Relaxed structures: GaS on HfNCl

In the stack, the two sheets are strained by up to about 3% to share a cell.

The stack (Cl14Ga14Hf14N14S14), relaxed in r2SCAN+rVV10:
70
Lattice="9.4432 0 0 -4.7216 8.178 0 0 0 28.1841" pbc="T T F"
Cl 2.024 0.39 7.004
Cl 8.094 1.558 7.004
Cl 4.722 2.726 7.004
Cl 1.349 3.894 7.003
Cl -2.024 5.063 7.003
Cl 4.047 6.23 7.004
Cl 0.675 7.399 7.003
Hf 0 0 8.804
Hf 6.071 1.168 8.803
Hf 2.698 2.337 8.804
Hf -0.675 3.505 8.804
Hf 5.396 4.673 8.804
Hf 2.023 5.841 8.804
Hf -1.349 7.01 8.804
N 4.047 0.779 9.251
N 0.674 1.947 9.251
N 6.745 3.115 9.251
N 3.373 4.284 9.251
N 0 5.452 9.251
N -3.372 6.62 9.251
N 2.698 7.788 9.251
N -0.001 0 10.961
N 6.07 1.168 10.961
N 2.699 2.338 10.961
N -0.675 3.505 10.962
N 5.397 4.672 10.961
N 2.023 5.841 10.962
N -1.348 7.01 10.961
Hf 4.047 0.779 11.408
Hf 0.675 1.947 11.408
Hf 6.745 3.115 11.408
Hf 3.373 4.284 11.408
Hf 0 5.452 11.41
Hf -3.373 6.62 11.407
Hf 2.698 7.789 11.408
Cl 2.021 0.396 13.198
Cl 8.089 1.555 13.205
Cl 4.723 2.727 13.213
Cl 1.348 3.893 13.212
Cl -2.019 5.066 13.206
Cl 4.051 6.225 13.197
Cl 0.675 7.399 13.211
S 5.708 0.948 16.582
S -0.36 2.12 16.59
S 3.008 3.286 16.582
S 6.377 4.454 16.587
S 0.31 5.622 16.583
S 3.68 6.795 16.597
S -2.388 7.952 16.596
Ga 0.307 0.171 17.668
Ga 3.683 1.335 17.665
Ga 7.052 2.508 17.665
Ga 0.987 3.677 17.665
Ga 4.358 4.842 17.666
Ga -1.711 6.01 17.667
Ga 1.658 7.181 17.667
Ga 0.307 0.17 20.106
Ga 3.682 1.334 20.106
Ga 7.052 2.508 20.105
Ga 0.987 3.677 20.106
Ga 4.358 4.843 20.106
Ga -1.711 6.011 20.105
Ga 1.66 7.181 20.104
S 5.707 0.948 21.185
S -0.365 2.118 21.183
S 3.009 3.286 21.185
S 6.381 4.455 21.184
S 0.311 5.623 21.185
S 3.682 6.789 21.184
S -2.39 7.957 21.183
